Relaxed crystal structures

Nd4O5(O2)2 (C2/m), relaxed in r2SCAN+rVV10:
{"group": "C2/m", "cell": {"a": 6.712, "b": 3.963, "c": 14.906, "beta": 105.52}, "sites": [["Nd", "4i", 0.3862, 0, 0.1], ["Nd", "4i", 0.8454, 0, 0.3078], ["O", "2a", 0, 0, 0], ["O", "4i", 0.7486, 0, 0.1418], ["O", "4i", 0.4818, 0, 0.2655], ["O", "4i", 0.2426, 0, 0.3918], ["O", "4i", 0.1324, 0, 0.4535]]}

SeO2 (P1), relaxed in r2SCAN+rVV10:
{"group": "P1", "cell": {"a": 8.223, "b": 5.074, "c": 16.841, "alpha": 92.25, "beta": 85.27, "gamma": 91.11}, "sites": [["Se", "1a", 0.1352, 0, 0.6035], ["Se", "1a", 0.279, 0.5144, 0.6831], ["Se", "1a", 0.8936, 0.0171, 0.397], ["Se", "1a", 0.8112, 0.0436, 0.8923], ["Se", "1a", 0.7464, 0.5034, 0.3224], ["Se", "1a", 0.6726, 0.5292, 0.8138], ["Se", "1a", 0.2208, 0.4995, 0.4299], ["Se", "1a", 0.1582, 0.5436, 0.9387], ["Se", "1a", 0.3949, 0.9768, 0.3458], ["Se", "1a", 0.3231, 1.0375, 0.8573], ["Se", "1a", 0.77, 0.5522, 0.0643], ["Se", "1a", 0.7984, 0.5053, 0.5681], ["Se", "1a", 0.626, 0.04, 0.1585], ["Se", "1a", 0.6272, 0.01, 0.6455], ["O", "1a", 0.9441, -0.0062, 0.5829], ["O", "1a", 0.2931, 0.5299, 0.7782], ["O", "1a", 0.0873, 0.0326, 0.4129], ["O", "1a", -0.0017, 0.0516, 0.9166], ["O", "1a", 0.7152, 0.4979, 0.2286], ["O", "1a", 0.6517, 0.5147, 0.7178], ["O", "1a", 0.1109, 0.5483, 0.033], ["O", "1a", 0.1958, 0.4711, 0.5252], ["O", "1a", 0.5935, 0.9622, 0.3325], ["O", "1a", 0.5197, 1.0363, 0.8305], ["O", "1a", 0.8529, 0.4983, 0.4722], ["O", "1a", 0.7761, 0.5678, 0.9678], ["O", "1a", 0.4401, 0.1011, 0.1892], ["O", "1a", 0.4294, 0.0086, 0.6615], ["O", "1a", 0.1221, 0.2572, 0.6793], ["O", "1a", 0.1189, 0.7533, 0.6772], ["O", "1a", 0.8988, 0.2475, 0.3187], ["O", "1a", 0.9095, 0.7486, 0.3237], ["O", "1a", 0.829, 0.2875, 0.8157], ["O", "1a", 0.8268, 0.7864, 0.8143], ["O", "1a", 0.3955, 0.2843, 0.4012], ["O", "1a", 0.3696, 0.7695, 0.4313], ["O", "1a", 0.3229, 0.3025, 0.9299], ["O", "1a", 0.3181, 0.8006, 0.933], ["O", "1a", 0.6622, 0.2433, 0.0695], ["O", "1a", 0.5935, 0.7568, 0.092], ["O", "1a", 0.6454, 0.2463, 0.567], ["O", "1a", 0.641, 0.7464, 0.5691]]}
